Relaxed structures from a DFT study of the etch step *PH + HBr(g) → Br (on 2 In) + *PH-H (HBr splitting its H-Br bond) on InP(100)-(2×2), ending in P dimers with one H each

They can include metastable forms and reference structures, such as a clean host or a free molecule. Learned potentials proposed many of the starting structures, and made any amorphous part.

A slab (H8In32P40), relaxed in r2SCAN+rVV10 with the first 36 atoms held:
80
Lattice="11.7716 0 0 0 11.7716 0 0 0 30" pbc="T T F"
H 9.888 3.954 6
H 4.827 4.875 6
H 4.002 9.84 6
H 10.712 10.761 6
P 0.841 0.858 6.992
P 7.988 2.084 6.992
P 6.727 6.744 6.992
P 2.102 7.97 6.992
P 9.548 3.659 7.342
P 5.167 5.169 7.342
P 3.662 9.545 7.342
P 11.052 11.055 7.342
In 8.865 0.208 8.516
In 11.735 2.735 8.516
In 6.096 2.969 8.502
In 8.619 5.86 8.502
In 2.979 6.093 8.516
In 5.849 8.621 8.516
In 0.21 8.854 8.502
In 2.733 11.746 8.502
P 4.414 1.471 9.81
P 10.3 7.357 9.81
P 1.471 4.414 9.851
P 7.357 10.3 9.851
P 7.357 4.414 10.139
P 1.471 10.3 10.139
P 10.3 1.471 10.177
P 4.414 7.357 10.177
In 0 0 11.48
In 5.886 0 11.48
In 2.943 2.943 11.48
In 8.829 2.943 11.48
In 0 5.886 11.48
In 5.886 5.886 11.48
In 2.943 8.829 11.48
In 8.829 8.829 11.48
P 4.469 4.343 12.946
P 10.245 4.487 12.946
P 10.354 10.23 12.946
P 4.358 10.373 12.945
P 1.542 1.417 12.957
P 7.284 1.528 12.957
P 7.428 7.302 12.957
P 1.399 7.413 12.958
In 0.007 2.965 14.245
In 2.935 5.866 14.243
In 5.891 8.849 14.241
In 8.817 11.751 14.244
In 2.968 0.007 14.593
In 5.857 2.937 14.595
In 8.856 5.893 14.595
In 11.744 8.825 14.595
P 10.299 1.471 15.609
P 4.415 7.356 15.61
P 1.471 4.416 15.658
P 7.355 10.298 15.657
P 7.357 4.414 16.137
P 1.471 10.301 16.137
P 4.414 1.471 16.185
P 10.301 7.358 16.188
In 11.7 0.253 17.336
In 8.899 2.689 17.337
In 5.816 6.139 17.339
In 3.011 8.575 17.335
In 2.687 3.009 17.374
In 0.254 5.819 17.379
In 8.573 8.895 17.377
In 6.141 11.705 17.376
P 11.048 3.654 18.527
P 3.665 5.172 18.525
P 5.158 9.543 18.525
P 9.552 11.057 18.525
P 7.996 0.853 18.888
P 0.833 2.089 18.886
P 2.111 6.741 18.888
P 6.715 7.978 18.888
H 10.702 3.967 19.863
H 4.011 4.857 19.861
H 4.809 9.852 19.862
H 9.897 10.742 19.861

A slab (BrH9In32P40), relaxed in r2SCAN+rVV10 with the first 36 atoms held:
82
Lattice="11.7716 0 0 0 11.7716 0 0 0 30" pbc="T T F"
H 9.888 3.954 6
H 4.827 4.875 6
H 4.002 9.84 6
H 10.712 10.761 6
P 0.841 0.858 6.992
P 7.988 2.084 6.992
P 6.727 6.744 6.992
P 2.102 7.97 6.992
P 9.548 3.659 7.342
P 5.167 5.169 7.342
P 3.662 9.545 7.342
P 11.052 11.055 7.342
In 8.865 0.208 8.516
In 11.735 2.735 8.516
In 6.096 2.969 8.502
In 8.619 5.86 8.502
In 2.979 6.093 8.516
In 5.849 8.621 8.516
In 0.21 8.854 8.502
In 2.733 11.746 8.502
P 4.414 1.471 9.81
P 10.3 7.357 9.81
P 1.471 4.414 9.851
P 7.357 10.3 9.851
P 7.357 4.414 10.139
P 1.471 10.3 10.139
P 10.3 1.471 10.177
P 4.414 7.357 10.177
In 0 0 11.48
In 5.886 0 11.48
In 2.943 2.943 11.48
In 8.829 2.943 11.48
In 0 5.886 11.48
In 5.886 5.886 11.48
In 2.943 8.829 11.48
In 8.829 8.829 11.48
P 4.467 4.343 12.946
P 10.251 4.482 12.945
P 4.359 10.373 12.946
P 1.541 1.417 12.962
P 7.289 1.521 12.952
P 7.429 7.303 12.958
P 1.397 7.414 12.953
P 10.353 10.232 12.951
In 2.925 5.863 14.24
In 5.895 8.851 14.243
In 0.004 2.959 14.257
In 8.826 11.759 14.254
In 2.97 0.006 14.596
In 5.862 2.929 14.581
In 8.859 5.887 14.587
In 11.748 8.823 14.592
P 10.278 1.493 15.633
P 4.401 7.364 15.599
P 1.472 4.414 15.666
P 7.357 10.303 15.663
P 7.364 4.4 16.11
P 1.468 10.302 16.139
P 4.421 1.471 16.184
P 10.314 7.345 16.182
In 11.705 0.267 17.333
In 5.799 6.09 17.286
In 3 8.566 17.338
In 8.891 2.721 17.393
In 2.697 3.007 17.381
In 0.255 5.806 17.399
In 8.628 8.918 17.356
In 6.153 11.719 17.384
P 3.677 5.17 18.529
P 5.145 9.556 18.532
P 9.563 11.07 18.537
P 11.061 3.649 18.557
P 6.707 7.978 18.772
P 7.997 0.852 18.915
P 0.849 2.082 18.893
P 2.12 6.733 18.898
H 10.73 3.964 19.894
H 4.057 4.87 19.858
H 4.84 9.829 19.887
H 9.907 10.737 19.868
H 7.206 6.478 19.952
Br 7.737 5.073 20.241

A slab (BrH9In32P40), relaxed in r2SCAN+rVV10 with the first 36 atoms held:
82
Lattice="11.7716 0 0 0 11.7716 0 0 0 30" pbc="T T F"
H 9.888 3.954 6
H 4.827 4.875 6
H 4.002 9.84 6
H 10.712 10.761 6
P 0.841 0.858 6.992
P 7.988 2.084 6.992
P 6.727 6.744 6.992
P 2.102 7.97 6.992
P 9.548 3.659 7.342
P 5.167 5.169 7.342
P 3.662 9.545 7.342
P 11.052 11.055 7.342
In 8.865 0.208 8.516
In 11.735 2.735 8.516
In 6.096 2.969 8.502
In 8.619 5.86 8.502
In 2.979 6.093 8.516
In 5.849 8.621 8.516
In 0.21 8.854 8.502
In 2.733 11.746 8.502
P 4.414 1.471 9.81
P 10.3 7.357 9.81
P 1.471 4.414 9.851
P 7.357 10.3 9.851
P 7.357 4.414 10.139
P 1.471 10.3 10.139
P 10.3 1.471 10.177
P 4.414 7.357 10.177
In 0 0 11.48
In 5.886 0 11.48
In 2.943 2.943 11.48
In 8.829 2.943 11.48
In 0 5.886 11.48
In 5.886 5.886 11.48
In 2.943 8.829 11.48
In 8.829 8.829 11.48
P 4.469 4.343 12.948
P 10.245 4.486 12.946
P 10.354 10.23 12.947
P 4.359 10.372 12.946
P 1.543 1.416 12.955
P 7.285 1.527 12.958
P 7.43 7.302 12.955
P 1.4 7.412 12.958
In 0.006 2.96 14.241
In 2.934 5.866 14.246
In 5.897 8.851 14.241
In 8.82 11.752 14.248
In 2.971 0.01 14.592
In 5.859 2.937 14.597
In 8.852 5.891 14.592
In 11.744 8.822 14.593
P 10.3 1.472 15.613
P 4.423 7.354 15.607
P 1.474 4.406 15.656
P 7.356 10.3 15.661
P 7.359 4.414 16.138
P 1.468 10.307 16.132
P 4.415 1.47 16.188
P 10.293 7.36 16.182
In 11.7 0.257 17.345
In 8.895 2.686 17.343
In 5.825 6.142 17.343
In 3.041 8.611 17.317
In 2.685 3.001 17.383
In 0.219 5.791 17.358
In 8.57 8.897 17.385
In 6.144 11.709 17.383
P 11.043 3.647 18.538
P 3.678 5.161 18.517
P 5.17 9.546 18.538
P 9.553 11.058 18.53
P 2.119 6.731 18.801
P 7.998 0.852 18.895
P 0.833 2.087 18.899
P 6.719 7.974 18.898
H 10.709 3.977 19.873
H 3.977 4.895 19.876
H 4.806 9.846 19.872
H 9.9 10.745 19.866
H 2.268 6.598 20.887
Br 2.574 6.296 22.311

A slab (BrH9In32P40), relaxed in r2SCAN+rVV10 with the first 36 atoms held:
82
Lattice="11.7716 0 0 0 11.7716 0 0 0 30" pbc="T T F"
H 9.888 3.954 6
H 4.827 4.875 6
H 4.002 9.84 6
H 10.712 10.761 6
P 0.841 0.858 6.992
P 7.988 2.084 6.992
P 6.727 6.744 6.992
P 2.102 7.97 6.992
P 9.548 3.659 7.342
P 5.167 5.169 7.342
P 3.662 9.545 7.342
P 11.052 11.055 7.342
In 8.865 0.208 8.516
In 11.735 2.735 8.516
In 6.096 2.969 8.502
In 8.619 5.86 8.502
In 2.979 6.093 8.516
In 5.849 8.621 8.516
In 0.21 8.854 8.502
In 2.733 11.746 8.502
P 4.414 1.471 9.81
P 10.3 7.357 9.81
P 1.471 4.414 9.851
P 7.357 10.3 9.851
P 7.357 4.414 10.139
P 1.471 10.3 10.139
P 10.3 1.471 10.177
P 4.414 7.357 10.177
In 0 0 11.48
In 5.886 0 11.48
In 2.943 2.943 11.48
In 8.829 2.943 11.48
In 0 5.886 11.48
In 5.886 5.886 11.48
In 2.943 8.829 11.48
In 8.829 8.829 11.48
P 10.276 4.47 12.943
P 10.351 10.233 12.943
P 4.373 10.342 12.94
P 1.522 1.457 12.963
P 7.291 1.522 12.951
P 4.464 4.348 12.959
P 7.387 7.321 12.96
P 1.402 7.41 12.963
In 0.047 3.023 14.326
In 2.936 5.87 14.262
In 5.836 8.811 14.319
In 8.819 11.75 14.251
In 8.862 5.901 14.519
In 2.957 11.765 14.518
In 5.867 2.926 14.583
In 11.739 8.832 14.593
P 10.316 1.476 15.613
P 4.335 7.331 15.746
P 7.353 10.283 15.661
P 1.501 4.501 15.795
P 4.438 1.391 16.114
P 7.428 4.389 16.068
P 10.258 7.344 16.118
P 1.485 10.338 16.073
In 11.715 0.231 17.322
In 8.925 2.679 17.348
In 2.71 2.866 17.291
In 5.956 6.119 17.265
In 2.92 8.629 17.447
In 8.591 8.877 17.364
In 6.145 11.667 17.393
In 0.18 5.901 17.482
P 9.57 11.038 18.515
P 11.084 3.653 18.563
P 5.154 9.5 18.563
Br 4.427 4.408 18.748
P 8.014 0.833 18.891
P 0.87 2.082 18.882
P 6.723 7.94 18.887
P 1.121 7.711 18.975
H 9.924 10.713 19.846
H 10.734 3.91 19.91
H 4.865 9.812 19.913
H 1.843 5.388 20.437
P 2.301 6.725 20.582
H 1.353 7.012 21.604

A slab (BrH9In32P40), relaxed in r2SCAN+rVV10 with the first 36 atoms held:
82
Lattice="11.7716 0 0 0 11.7716 0 0 0 30" pbc="T T F"
H 9.888 3.954 6
H 4.827 4.875 6
H 4.002 9.84 6
H 10.712 10.761 6
P 0.841 0.858 6.992
P 7.988 2.084 6.992
P 6.727 6.744 6.992
P 2.102 7.97 6.992
P 9.548 3.659 7.342
P 5.167 5.169 7.342
P 3.662 9.545 7.342
P 11.052 11.055 7.342
In 8.865 0.208 8.516
In 11.735 2.735 8.516
In 6.096 2.969 8.502
In 8.619 5.86 8.502
In 2.979 6.093 8.516
In 5.849 8.621 8.516
In 0.21 8.854 8.502
In 2.733 11.746 8.502
P 4.414 1.471 9.81
P 10.3 7.357 9.81
P 1.471 4.414 9.851
P 7.357 10.3 9.851
P 7.357 4.414 10.139
P 1.471 10.3 10.139
P 10.3 1.471 10.177
P 4.414 7.357 10.177
In 0 0 11.48
In 5.886 0 11.48
In 2.943 2.943 11.48
In 8.829 2.943 11.48
In 0 5.886 11.48
In 5.886 5.886 11.48
In 2.943 8.829 11.48
In 8.829 8.829 11.48
P 10.276 4.47 12.942
P 10.354 10.229 12.942
P 4.377 10.338 12.94
P 1.522 1.46 12.961
P 7.293 1.519 12.951
P 4.466 4.347 12.958
P 7.391 7.318 12.963
P 1.403 7.409 12.963
In 8.823 11.747 14.25
In 0.047 3.022 14.326
In 2.932 5.865 14.263
In 5.839 8.808 14.322
In 8.87 5.902 14.524
In 2.962 11.769 14.511
In 5.871 2.926 14.581
In 11.736 8.823 14.594
P 10.312 1.478 15.611
P 4.327 7.332 15.746
P 7.356 10.281 15.661
P 1.5 4.498 15.794
P 4.44 1.392 16.109
P 7.43 4.39 16.066
P 10.269 7.336 16.13
P 1.48 10.348 16.058
In 11.715 0.236 17.32
In 2.706 2.86 17.29
In 5.952 6.116 17.258
In 8.929 2.683 17.352
In 2.924 8.662 17.436
In 8.594 8.874 17.364
In 6.151 11.676 17.384
In 0.206 5.901 17.506
P 9.57 11.039 18.515
P 11.087 3.651 18.564
P 5.161 9.507 18.56
Br 4.435 4.394 18.745
P 8.014 0.834 18.889
P 0.872 2.076 18.883
P 6.719 7.936 18.883
P 1.145 7.734 18.974
H 9.926 10.721 19.847
H 10.741 3.902 19.913
H 4.872 9.825 19.908
H 3.54 6.936 20.305
P 2.183 6.649 20.609
H 2.085 7.728 21.531

A slab (BrH9In32P40), relaxed in r2SCAN+rVV10 with the first 36 atoms held:
82
Lattice="11.7716 0 0 0 11.7716 0 0 0 30" pbc="T T F"
H 9.888 3.954 6
H 4.827 4.875 6
H 4.002 9.84 6
H 10.712 10.761 6
P 0.841 0.858 6.992
P 7.988 2.084 6.992
P 6.727 6.744 6.992
P 2.102 7.97 6.992
P 9.548 3.659 7.342
P 5.167 5.169 7.342
P 3.662 9.545 7.342
P 11.052 11.055 7.342
In 8.865 0.208 8.516
In 11.735 2.735 8.516
In 6.096 2.969 8.502
In 8.619 5.86 8.502
In 2.979 6.093 8.516
In 5.849 8.621 8.516
In 0.21 8.854 8.502
In 2.733 11.746 8.502
P 4.414 1.471 9.81
P 10.3 7.357 9.81
P 1.471 4.414 9.851
P 7.357 10.3 9.851
P 7.357 4.414 10.139
P 1.471 10.3 10.139
P 10.3 1.471 10.177
P 4.414 7.357 10.177
In 0 0 11.48
In 5.886 0 11.48
In 2.943 2.943 11.48
In 8.829 2.943 11.48
In 0 5.886 11.48
In 5.886 5.886 11.48
In 2.943 8.829 11.48
In 8.829 8.829 11.48
P 10.276 4.471 12.942
P 10.353 10.231 12.942
P 4.376 10.338 12.94
P 1.522 1.459 12.961
P 7.292 1.52 12.951
P 4.464 4.348 12.958
P 7.39 7.319 12.963
P 1.402 7.41 12.962
In 8.82 11.748 14.249
In 0.047 3.022 14.327
In 2.931 5.867 14.263
In 5.836 8.807 14.324
In 8.87 5.903 14.521
In 2.958 11.766 14.512
In 5.869 2.927 14.581
In 11.738 8.828 14.594
P 10.31 1.479 15.61
P 4.328 7.331 15.749
P 7.356 10.28 15.66
P 1.499 4.499 15.795
P 4.438 1.391 16.107
P 7.431 4.39 16.063
P 10.267 7.34 16.127
P 1.481 10.346 16.065
In 11.715 0.24 17.318
In 2.704 2.857 17.289
In 5.956 6.113 17.258
In 8.928 2.685 17.352
In 2.927 8.657 17.443
In 8.594 8.876 17.365
In 6.152 11.678 17.382
In 0.198 5.904 17.501
P 9.569 11.041 18.513
P 11.085 3.654 18.564
P 5.166 9.506 18.56
Br 4.452 4.375 18.738
P 8.013 0.835 18.888
P 0.869 2.08 18.885
P 6.721 7.934 18.883
P 1.152 7.719 18.979
H 9.923 10.721 19.844
H 10.737 3.907 19.912
H 4.88 9.825 19.909
H 3.552 6.889 20.294
P 2.193 6.608 20.597
H 2.1 7.669 21.541
